Relaxed structures from a DFT study of these cases:
- an O vacancy with added 2 H near the interface of amorphous HfO2 on amorphous InGaZn4O7
- an O vacancy near the interface of amorphous HfO2 on amorphous InGaZn4O7

They can include metastable forms and reference structures, such as a clean host or a free molecule. Learned potentials proposed many of the starting structures, and made any amorphous part.

A periodic cell (Ga11H2Hf40In11O156Zn44, charge +2), relaxed in r2SCAN:
264
Lattice="11 0 0 0 11 0 0 0 26.5684" pbc="T T T"
O 4.387 8.569 0.085
O 2.908 6.423 0.635
O 10.907 7.106 0.575
In 1.529 2.539 0.793
O 6.74 8.975 0.941
O 9.709 9.507 0.903
Zn 7.327 7.127 1.145
Zn 0.126 10.813 1.099
O 6.178 5.553 1.307
O 1.876 9.97 1.295
Zn 5.899 1.779 1.399
O 1.219 4.466 1.425
Zn 2.853 8.349 1.414
O 5.16 10.971 1.512
In 7.97 10.515 1.597
Zn 4.43 6.02 1.942
O 10.889 1.592 2.003
Zn 3.311 0.047 2.108
Zn 10.172 7.941 2.203
O 7.815 1.45 2.303
O 2.653 1.863 2.419
O 5.454 3.23 2.565
O 8.946 4.139 2.633
Zn 5.516 9.161 2.552
Ga 9.323 2.37 2.747
Zn 6.973 4.365 2.663
O 8.429 7.265 2.793
O 4.206 7.806 2.825
Zn 1.488 5.178 3.159
O 3.467 5.412 3.559
O 0.148 6.527 3.636
O 7.053 9.962 3.589
Zn 1.006 1.855 3.687
In 3.77 3.213 3.694
O 10.279 9.194 3.911
O 4.014 10.59 3.972
In 9.099 5.706 4.1
Zn 5.811 0.283 4.356
O 1.755 3.529 4.391
Zn 8.226 8.684 4.432
O 9.986 1.895 4.487
O 2.206 8.395 4.524
O 7.154 4.887 4.577
Ga 3.606 7.047 4.567
Zn 10.161 10.965 4.71
Ga 0.433 7.976 4.758
O 5.053 2.085 5.02
O 1.313 0.325 5.075
Ga 2.77 10.051 5.151
Zn 6.42 3.373 5.431
O 5.086 7.407 5.621
O 8.34 7.209 5.666
Zn 1.101 4.687 5.859
O 10.116 4.978 5.852
Zn 6.589 6.183 6.005
Zn 9.612 3.08 6.078
O 2.427 6.131 6.136
O 8.955 10.44 6.13
O 6.054 10.863 6.357
Ga 1.25 1.357 6.634
O 0.162 7.972 6.577
O 7.819 2.445 6.707
Zn 5.426 8.998 6.652
Zn 4.726 1.312 6.757
O 5.486 4.574 6.818
Ga 7.721 0.535 6.937
O 0.502 2.992 6.892
O 3.305 9.495 6.873
Zn 3.794 5.314 7.256
In 9.566 6.584 7.312
O 2.914 1.132 7.418
Zn 10.236 9.595 7.369
Zn 2.056 7.719 7.494
O 0.246 0.269 7.745
O 7.791 5.51 7.966
O 6.44 8.363 8.251
In 6.689 3.682 8.371
O 5.33 2.062 8.45
Ga 2.698 10.47 8.476
O 2.735 4.127 8.632
O 3.61 6.939 8.649
Zn 0.76 3.916 8.657
O 10.873 5.651 8.738
O 7.773 0.325 8.754
O 9.469 8.423 8.766
O 1.564 9.058 8.932
Zn 3.413 2.38 9.169
Zn 4.712 8.401 9.311
Ga 0.316 0.983 9.451
In 6.853 6.52 9.505
O 4.255 10.268 9.598
Zn 5.737 0.677 9.729
O 10.768 2.67 9.789
In 7.755 9.416 9.75
O 2.114 0.811 9.878
O 5.49 4.94 9.959
In 3.432 5.514 10.158
In 10.986 8.987 10.337
Zn 8.332 1.413 10.395
O 7.441 3.164 10.398
O 10.19 10.954 10.423
Ga 10.39 5.918 10.457
O 6.152 8.086 10.748
O 8.52 6.149 10.825
O 4.278 2.016 10.974
O 6.972 0.047 11.114
Zn 5.639 3.428 11.34
O 0.472 7.176 11.268
O 8.975 8.948 11.486
In 3.366 10.962 11.519
Zn 8.466 4.309 11.62
O 2.465 4.447 11.621
Zn 10.833 2.688 11.747
O 10.471 4.599 11.766
O 3.82 6.956 11.858
O 1.668 9.749 12.01
Zn 2.104 7.868 12.167
Zn 9.38 10.716 12.226
O 9.105 1.702 12.307
Zn 2.812 2.649 12.288
Zn 8.397 7.391 12.419
Ga 5.255 8.012 12.403
O 4.775 9.794 12.676
Zn 6.426 10.927 12.945
O 1.067 1.906 12.964
O 5.17 4.146 13.148
Zn 3.41 5.243 13.136
Zn 0.331 5.631 13.2
O 6.641 7.163 13.323
O 3.69 1.074 13.458
O 8.181 4.222 13.565
Zn 1.046 10.98 13.648
O 6.525 1.748 13.809
O 1.962 6.617 13.788
O 9.644 6.659 13.82
Ga 8.272 2.386 13.853
Zn 6.498 5.239 13.943
O 10.223 10.113 13.861
O 2.952 3.493 14.284
O 7.231 9.758 14.323
Zn 10.362 8.283 14.514
Zn 4.157 10.411 14.581
Hf 4.779 2.397 14.666
O 10.866 4.305 14.713
O 4.565 8.109 14.759
O 2.242 9.821 14.839
Hf 1.197 2.83 14.975
O 9.28 1.619 15.202
Hf 2.577 7.951 15.292
Hf 9.226 5.306 15.403
Hf 6.639 8.043 15.378
Hf 8.837 10.511 15.418
H 3.096 5.608 15.464
O 1.048 0.963 15.566
O 7.217 6.055 15.63
H 3.766 5.905 15.726
O 0.632 7.834 15.941
O 8.677 8.395 15.945
O 4.8 0.727 15.988
O 5.022 3.763 16.162
O 8.095 3.839 16.227
O 7.569 0.48 16.638
O 10.379 10.037 16.602
O 1.881 3.45 16.787
Hf 1.394 10.431 16.903
O 5.951 9.009 17.009
O 5.099 6.299 17.09
O 2.911 8.77 17.132
O 9.793 6.077 17.164
Hf 8.729 2.166 17.262
Hf 6.582 4.746 17.448
Hf 3.481 4.602 17.482
Hf 10.244 8.056 17.507
Hf 5.838 0.115 17.702
O 10.213 3.547 17.917
O 1.974 0.847 18.079
Hf 4.482 7.904 18.144
O 10.132 1.056 18.302
O 7.258 2.907 18.395
Hf 0.873 2.418 18.542
O 2.908 6.274 18.462
O 0.555 9.335 18.555
O 4.978 4.234 18.715
O 7.666 5.877 18.77
O 8.825 8.673 18.888
O 4.703 9.878 18.903
O 7.446 0.318 19.094
O 5.03 1.471 19.205
O 2.462 3.761 19.182
Hf 9.609 5.141 19.192
O 0.229 6.847 19.334
Hf 9.3 10.667 19.613
O 5.596 7.436 19.812
Hf 1.8 5.621 20.185
Hf 4.187 3.137 20.253
O 0.161 4.388 20.339
Hf 7.669 7.652 20.255
Hf 7.252 2.034 20.437
O 8.742 3.657 20.396
Hf 1.061 8.749 20.388
O 0.705 1.854 20.465
O 2.399 10.272 20.591
Hf 4.351 10.922 20.556
O 9.035 1.18 20.9
O 2.65 7.511 20.852
O 9.013 6.385 20.962
O 10.857 10.297 21.016
O 5.909 3.444 21.161
O 3.379 1.585 21.323
O 3.421 4.843 21.335
O 8.329 9.515 21.267
O 6.15 0.51 21.43
Hf 10.195 2.811 21.531
Hf 4.679 7.341 21.692
Hf 1.581 0.66 21.908
O 4.73 9.406 21.861
O 6.728 7.936 22.136
O 10.968 7.986 22.085
O 1.227 5.815 22.345
O 5.702 5.868 22.63
O 7.683 2.479 22.701
Hf 6.614 9.993 22.656
O 1.412 3.025 22.774
Hf 9.967 6.14 22.766
O 10.774 1.041 22.946
Hf 9.931 9.845 22.853
Hf 6.424 4.049 23.078
O 10.142 4.099 23.077
O 1.569 9.699 23.061
Hf 2.662 4.433 23.208
O 3.63 7.396 23.417
Hf 1.601 7.641 23.419
O 4.477 3.435 23.599
O 8.125 5.444 23.582
O 8.269 10.769 23.596
O 8.945 8.025 23.673
O 2.312 0.939 23.86
Hf 7.025 7.086 24.136
O 5.689 0.608 24.24
Hf 0.437 2.329 24.526
O 6.117 8.927 24.482
Hf 7.692 1.443 24.612
O 10.98 6.74 24.566
O 2.385 5.699 24.774
O 10.694 9.713 24.793
Hf 4.041 1.817 24.851
Zn 9.074 4.064 24.881
O 7.095 3.482 25.037
O 9.488 2.063 25.089
Hf 1.812 10.357 25.095
O 5.569 6.052 25.246
O 2.08 8.341 25.293
O 2.325 3.005 25.401
Hf 3.875 7.096 25.479
O 10.936 4.098 25.645
Hf 9.838 8.116 25.7
O 3.649 10.988 25.789
O 8.128 7.114 25.923
O 0.814 0.905 26.078
Hf 5.549 10.156 26.08
O 7.246 0.393 26.327
Zn 5.856 4.353 26.328
O 4.946 2.608 26.422
Hf 1.028 5.645 26.358

A periodic cell (Ga11H2Hf40In11O156Zn44, charge +1, net moment 1 μB), relaxed in r2SCAN:
264
Lattice="11 0 0 0 11 0 0 0 26.5684" pbc="T T T"
O 4.377 8.552 0.104
O 2.877 6.416 0.637
O 10.895 7.1 0.597
In 1.477 2.567 0.772
O 9.687 9.495 0.938
O 6.708 8.96 0.984
Zn 0.086 10.831 1.098
Zn 7.294 7.109 1.188
O 1.859 9.977 1.171
O 6.134 5.537 1.31
O 1.193 4.483 1.406
Zn 2.839 8.358 1.442
Zn 5.835 1.784 1.459
O 5.133 10.969 1.5
In 7.941 10.502 1.636
O 10.83 1.607 1.992
Zn 4.395 6.007 1.987
Zn 3.272 0.062 2.084
Zn 10.128 7.929 2.248
O 7.764 1.466 2.258
O 2.597 1.871 2.397
O 5.361 3.255 2.569
Zn 5.48 9.159 2.606
O 8.869 4.149 2.678
Zn 6.896 4.367 2.716
Ga 9.261 2.38 2.764
O 8.379 7.273 2.823
O 4.16 7.804 2.845
Zn 1.419 5.185 3.163
O 3.401 5.418 3.582
O 7.001 9.989 3.622
Zn 0.946 1.859 3.683
In 3.697 3.217 3.737
O 0.089 6.536 3.656
O 10.238 9.2 3.939
O 3.944 10.596 3.951
In 9.014 5.727 4.15
Zn 5.731 0.273 4.424
O 1.668 3.542 4.384
O 9.924 1.902 4.499
O 2.157 8.4 4.541
Zn 8.183 8.751 4.538
O 7.057 4.914 4.621
Ga 3.543 7.032 4.631
Zn 10.129 10.974 4.741
Ga 0.385 7.977 4.795
O 1.26 0.346 5.086
O 4.993 2.098 5.052
Ga 2.719 10.063 5.164
Zn 6.351 3.396 5.503
O 8.265 7.226 5.71
O 5.027 7.434 5.659
Zn 1.045 4.714 5.877
O 10.046 4.997 5.885
Zn 9.56 3.093 6.107
Zn 6.504 6.2 6.081
O 8.872 10.407 6.115
O 2.389 6.133 6.184
O 5.97 10.873 6.411
Ga 1.191 1.389 6.649
O 0.109 7.984 6.613
O 7.761 2.448 6.734
Zn 4.679 1.366 6.815
Zn 5.311 8.988 6.791
Ga 7.663 0.53 6.936
O 0.469 3.04 6.926
O 5.384 4.572 6.9
O 3.241 9.523 6.893
O 2.855 1.168 7.422
Zn 3.716 5.358 7.427
In 9.483 6.605 7.358
Zn 10.188 9.618 7.388
Zn 2.002 7.747 7.551
O 0.112 0.344 7.736
O 7.687 5.554 8.024
In 6.628 3.702 8.43
O 6.309 8.378 8.38
Ga 2.669 10.514 8.504
O 5.239 2.086 8.556
Zn 0.663 3.969 8.7
O 3.51 6.968 8.731
O 7.699 0.319 8.757
O 10.761 5.687 8.798
O 9.404 8.46 8.793
O 2.628 4.219 8.869
O 1.485 9.136 8.939
Zn 3.325 2.433 9.224
Ga 0.257 1.018 9.46
Zn 5.789 0.573 9.622
In 6.761 6.536 9.604
Zn 4.609 8.391 9.565
O 4.215 10.313 9.63
O 10.698 2.701 9.832
In 7.72 9.416 9.835
O 2.059 0.858 9.86
O 5.368 4.994 10.101
In 10.914 9.026 10.335
O 10.12 0.007 10.445
Zn 8.305 1.429 10.43
O 7.395 3.194 10.448
In 3.32 5.64 10.368
Ga 10.304 5.99 10.523
O 8.454 6.192 10.927
O 6.217 8.127 10.898
O 6.965 0.088 11.14
O 4.038 2.209 11.102
O 0.467 7.225 11.27
Zn 5.592 3.409 11.363
In 3.383 0.102 11.544
O 9 8.982 11.557
Zn 8.411 4.348 11.686
O 3.735 7.366 11.673
Zn 10.729 2.717 11.781
O 10.435 4.656 11.826
O 2.358 4.778 12.058
O 1.644 9.966 12.063
Zn 2.049 8.091 12.22
Zn 9.432 10.751 12.318
O 9.056 1.726 12.351
Zn 2.67 2.786 12.379
Zn 8.328 7.475 12.524
Ga 5.219 8.12 12.526
O 4.834 9.947 12.631
O 0.982 1.997 13.029
Zn 6.538 10.877 13.017
Zn 0.691 5.562 13.054
O 5.237 3.981 13.229
O 6.572 7.135 13.423
Zn 3.583 5.091 13.543
O 3.609 1.079 13.563
O 8.17 4.218 13.65
Zn 1.148 10.927 13.748
O 6.513 1.671 13.907
Ga 8.232 2.344 13.917
O 1.464 7.243 13.936
O 10.256 10.131 13.942
Zn 6.419 5.244 14.048
O 9.458 6.842 14.059
Zn 10.797 8.246 14.265
O 2.892 3.409 14.41
H 4.006 6.298 14.376
O 7.466 9.695 14.361
Zn 4.109 10.412 14.589
Hf 4.75 2.343 14.719
O 10.988 4.439 14.744
O 4.725 8.447 14.685
Hf 1.101 2.746 15.022
O 2.308 9.675 15.015
O 9.344 1.622 15.212
Hf 9.207 5.281 15.31
Hf 2.946 7.71 15.399
Hf 6.716 8.087 15.439
O 1.003 0.837 15.591
Hf 9.042 10.354 15.627
O 7.145 6.037 15.794
H 1.22 5.58 15.894
O 4.702 0.766 16.081
O 8.132 3.753 16.245
O 4.976 3.871 16.164
O 10.957 8.973 16.153
O 1.966 6.049 16.3
O 7.422 0.443 16.428
O 8.533 8.505 16.39
O 4.478 6.611 16.71
O 1.859 3.389 16.819
Hf 1.415 10.309 16.922
O 5.878 8.995 17.056
Hf 8.644 1.97 17.185
O 9.91 5.91 17.157
O 2.75 8.702 17.262
Hf 6.595 4.594 17.432
Hf 3.366 4.829 17.352
O 9.787 0.193 17.539
Hf 5.821 0.043 17.635
Hf 10.167 7.867 17.661
O 1.88 0.799 18.135
O 10.166 3.08 18.088
Hf 4.383 7.928 18.241
O 7.236 2.869 18.376
Hf 1.06 2.499 18.576
O 4.953 4.409 18.647
O 0.297 9.412 18.623
O 7.65 5.803 18.756
O 3.086 6.346 18.844
O 4.579 9.916 18.89
O 7.449 0.271 18.977
O 8.799 8.504 18.98
O 5.08 1.502 19.226
O 2.475 3.865 19.171
Hf 9.492 4.939 19.239
O 0.321 6.907 19.364
Hf 9.293 10.5 19.535
O 5.611 7.42 19.839
Hf 4.237 3.205 20.165
O 0.135 4.345 20.304
Hf 1.789 5.63 20.298
Hf 7.641 7.543 20.327
O 0.654 1.782 20.429
Hf 7.211 1.94 20.386
O 8.66 3.616 20.443
Hf 1.005 8.743 20.415
O 9.082 1.174 20.628
O 2.377 10.25 20.622
Hf 4.331 10.947 20.552
O 9.033 6.261 20.961
O 10.79 10.252 21.041
O 5.938 3.431 21.115
O 2.538 7.517 21.141
O 3.34 1.63 21.23
O 8.256 9.464 21.211
O 6.154 0.472 21.41
O 3.419 4.809 21.404
Hf 10.17 2.729 21.526
Hf 4.665 7.282 21.72
O 4.742 9.378 21.813
Hf 1.563 0.662 21.9
O 10.94 7.919 22.079
O 6.717 7.874 22.194
O 1.179 5.716 22.405
O 7.727 2.405 22.649
O 5.708 5.798 22.624
Hf 6.605 9.94 22.646
O 1.381 2.946 22.712
Hf 9.983 6.081 22.8
O 10.724 1.036 22.913
Hf 9.965 9.772 22.908
Hf 6.454 3.986 23.046
O 10.127 4.024 23.084
O 1.428 9.674 23.08
Hf 2.661 4.313 23.27
Hf 1.658 7.59 23.363
O 3.713 7.448 23.476
O 8.28 10.736 23.542
O 4.512 3.366 23.572
O 8.132 5.411 23.61
O 8.95 8.003 23.697
O 2.32 0.876 23.841
O 5.699 0.584 24.214
Hf 7.021 7.048 24.181
Hf 0.409 2.316 24.498
O 6.148 8.909 24.5
Hf 7.701 1.377 24.606
O 10.983 6.735 24.58
O 2.398 5.702 24.741
Hf 4.056 1.765 24.84
Zn 9.061 4.022 24.904
O 10.655 9.74 24.87
O 7.084 3.422 25.011
O 9.482 2.034 25.106
Hf 1.798 10.324 25.131
O 2.335 3.029 25.27
O 5.566 6.019 25.26
O 2.078 8.314 25.262
Hf 3.877 7.078 25.509
O 10.949 4.081 25.636
Hf 9.828 8.105 25.738
O 3.659 10.95 25.765
O 8.117 7.099 25.958
O 0.829 0.94 26.071
Hf 5.556 10.122 26.103
O 7.283 0.307 26.292
Zn 5.85 4.314 26.334
Hf 1.026 5.672 26.34
O 4.929 2.573 26.417

A periodic cell (Ga11H2Hf40In11O156Zn44, charge +1, net moment 1 μB), relaxed in r2SCAN:
264
Lattice="11 0 0 0 11 0 0 0 26.5684" pbc="T T T"
O 4.369 8.609 0.137
O 10.918 7.104 0.545
O 2.94 6.455 0.656
In 1.448 2.503 0.874
O 6.747 8.966 0.929
O 9.694 9.484 0.866
Zn 7.32 7.11 1.134
Zn 0.119 10.785 1.078
O 6.16 5.55 1.305
O 1.869 9.976 1.351
Zn 5.878 1.795 1.455
O 1.256 4.469 1.492
Zn 2.855 8.361 1.471
O 5.153 10.98 1.519
In 7.972 10.502 1.607
O 10.833 1.561 2.031
Zn 4.414 5.998 1.982
Zn 3.304 0.051 2.154
Zn 10.153 7.916 2.189
O 7.774 1.444 2.304
O 2.607 1.844 2.49
Zn 5.519 9.138 2.544
O 5.357 3.268 2.55
O 8.883 4.129 2.662
Zn 6.905 4.365 2.696
Ga 9.274 2.364 2.78
O 8.406 7.26 2.785
O 4.214 7.793 2.867
Zn 1.45 5.179 3.237
O 3.432 5.415 3.608
O 0.098 6.527 3.638
O 7.033 9.96 3.587
Zn 0.962 1.844 3.733
In 3.718 3.215 3.749
O 10.25 9.188 3.897
O 3.988 10.567 3.998
In 9.036 5.708 4.119
Zn 5.782 0.259 4.382
O 1.7 3.528 4.441
O 9.941 1.887 4.514
Zn 8.201 8.692 4.458
O 7.08 4.888 4.611
Ga 3.594 7.035 4.614
O 2.18 8.366 4.555
Zn 10.132 10.95 4.715
Ga 0.395 7.971 4.762
O 5.029 2.072 5.025
O 1.266 0.3 5.093
Ga 2.737 10.034 5.174
Zn 6.369 3.374 5.485
O 8.278 7.201 5.67
O 5.052 7.395 5.682
Zn 1.052 4.692 5.919
O 10.058 4.97 5.86
Zn 9.564 3.077 6.109
Zn 6.527 6.156 6.08
O 8.892 10.402 6.104
O 2.392 6.106 6.238
O 6.006 10.864 6.385
Ga 1.19 1.352 6.645
O 0.102 7.954 6.575
O 7.771 2.431 6.737
Zn 5.376 8.998 6.696
Zn 4.672 1.327 6.768
Ga 7.69 0.518 6.931
O 0.457 2.994 6.93
O 5.372 4.526 6.887
O 3.287 9.491 6.894
In 9.485 6.576 7.318
Zn 10.191 9.578 7.35
O 2.858 1.133 7.412
Zn 3.711 5.294 7.453
Zn 1.994 7.676 7.535
O 0.14 0.279 7.728
O 7.673 5.515 7.97
O 6.362 8.35 8.306
In 6.62 3.65 8.411
O 5.232 2.041 8.509
Ga 2.665 10.469 8.48
Zn 0.655 3.898 8.705
O 10.748 5.616 8.739
O 9.409 8.407 8.749
O 7.714 0.289 8.755
O 3.493 6.896 8.82
O 2.618 4.15 8.871
O 1.505 9.069 8.891
Zn 3.328 2.366 9.212
Ga 0.262 0.948 9.449
Zn 4.627 8.37 9.351
Zn 5.761 0.551 9.584
In 6.739 6.473 9.557
O 4.212 10.259 9.621
O 10.672 2.618 9.805
In 7.706 9.361 9.771
O 2.063 0.79 9.858
O 5.358 4.926 10.069
In 10.933 8.944 10.28
Zn 8.261 1.367 10.438
O 7.364 3.129 10.439
In 3.299 5.517 10.417
O 10.147 10.906 10.422
Ga 10.296 5.921 10.463
O 6.032 8.039 10.796
O 8.437 6.146 10.859
O 6.875 0.003 11.099
O 4.069 2.134 11.075
O 0.484 7.147 11.175
Zn 5.566 3.39 11.376
O 8.931 8.913 11.49
In 3.388 10.995 11.536
Zn 8.392 4.3 11.633
O 10.388 4.562 11.737
Zn 10.733 2.632 11.751
O 1.676 9.808 11.999
O 2.258 4.637 12.06
O 3.733 6.874 12.151
Zn 2.066 7.939 12.184
O 9.061 1.603 12.335
Zn 9.444 10.642 12.253
Zn 2.688 2.709 12.357
Zn 8.377 7.385 12.479
Ga 5.215 7.94 12.465
O 4.74 9.706 12.794
Zn 6.404 10.848 12.941
O 0.987 1.865 12.972
Zn 0.551 5.427 13.061
O 5.144 4.061 13.229
O 6.615 7.118 13.372
O 3.682 0.986 13.477
O 8.166 4.163 13.586
Zn 3.466 5.183 13.575
Zn 1.113 10.874 13.661
O 6.533 1.658 13.834
O 1.453 7.05 13.83
Ga 8.263 2.325 13.88
O 9.524 6.687 13.915
O 10.287 9.964 13.871
Zn 6.487 5.19 13.959
Zn 10.762 8.1 14.344
O 7.254 9.683 14.291
O 2.901 3.29 14.377
Zn 4.088 10.372 14.628
Hf 4.772 2.293 14.666
O 10.897 4.306 14.684
O 2.289 9.662 14.9
Hf 1.1 2.701 14.97
O 4.567 7.85 14.969
O 9.358 1.58 15.199
Hf 9.235 5.288 15.364
H 3.104 5.663 15.359
Hf 2.569 7.751 15.431
Hf 6.695 8.037 15.393
Hf 8.885 10.407 15.378
O 1.08 0.817 15.537
O 7.161 5.992 15.675
O 4.809 0.671 16.02
O 4.991 3.741 16.099
H 4.923 6.509 16.134
O 8.58 8.407 16.098
O 8.125 3.767 16.212
O 0.651 7.895 16.169
O 7.587 0.425 16.578
O 10.337 10.024 16.638
O 1.776 3.304 16.807
Hf 1.354 10.317 16.912
O 5.018 6.259 17.076
O 5.88 8.949 17.052
Hf 8.732 2.087 17.23
O 9.766 6.045 17.16
Hf 3.351 4.544 17.3
O 2.861 8.797 17.253
Hf 6.564 4.6 17.398
Hf 10.153 8.032 17.524
Hf 5.871 0.027 17.69
O 10.201 3.521 18.033
O 1.934 0.749 18.103
O 10.125 1.036 18.309
O 7.195 2.794 18.315
O 2.821 6.212 18.277
Hf 4.372 7.948 18.275
Hf 0.85 2.323 18.547
O 4.854 4.187 18.587
O 7.593 5.724 18.706
O 0.335 9.429 18.682
O 8.735 8.656 18.907
O 4.694 9.863 18.962
O 7.45 0.229 19.052
O 5.063 1.45 19.227
O 2.311 3.795 19.196
Hf 9.489 5.102 19.191
O 0.258 6.899 19.33
Hf 9.347 10.587 19.596
O 5.619 7.404 19.819
Hf 1.783 5.669 20.105
Hf 4.149 3.19 20.193
O 8.625 3.605 20.346
Hf 7.635 7.734 20.33
Hf 7.175 1.95 20.351
Hf 1.056 8.766 20.404
O 0.614 2.002 20.538
O 2.792 7.577 20.509
O 2.369 10.312 20.567
Hf 4.324 10.954 20.577
O 10.92 4.675 20.698
O 8.96 1.105 20.856
O 8.934 6.398 20.909
O 5.88 3.397 21.128
O 10.86 10.343 21.079
O 3.523 4.983 21.189
O 3.314 1.633 21.251
O 8.339 9.504 21.282
O 6.124 0.512 21.46
Hf 9.975 2.735 21.591
Hf 4.666 7.369 21.683
Hf 1.545 0.689 21.884
O 4.676 9.432 21.899
O 10.916 7.993 22.074
O 6.673 7.992 22.174
O 1.377 5.97 22.284
Hf 10.172 5.913 22.484
O 7.841 2.543 22.649
O 5.711 5.87 22.621
Hf 6.54 10.049 22.777
Hf 9.854 9.867 22.876
O 10.802 1.163 22.95
O 1.714 3.275 22.982
Hf 6.527 4.072 22.993
O 1.63 9.717 23.026
O 10.272 3.966 23.188
Hf 2.933 4.7 23.164
O 3.522 7.266 23.348
O 8.241 5.501 23.425
Hf 1.488 7.711 23.501
O 4.595 3.484 23.628
O 8.253 10.901 23.552
O 2.299 0.997 23.824
O 8.786 8.285 23.797
Hf 7.072 7.076 24.119
O 5.71 0.572 24.227
Hf 0.53 2.459 24.51
O 10.893 6.715 24.46
O 6.006 8.875 24.52
Hf 7.731 1.504 24.685
O 10.763 9.655 24.742
Hf 4.036 1.891 24.867
Zn 9.13 4.141 24.909
O 2.397 5.695 24.856
O 7.176 3.584 24.97
O 9.524 2.097 25.098
Hf 1.825 10.424 25.072
O 5.557 6.088 25.234
O 2.118 8.395 25.305
Hf 3.88 7.156 25.487
O 2.391 2.914 25.618
O 10.969 4.102 25.734
Hf 9.807 8.098 25.666
O 3.655 0.032 25.766
O 8.147 6.992 25.916
O 0.779 0.89 26.06
Hf 5.54 10.177 26.098
O 7.292 0.359 26.311
Zn 5.899 4.393 26.286
O 5.134 2.577 26.357
Hf 1.07 5.631 26.437
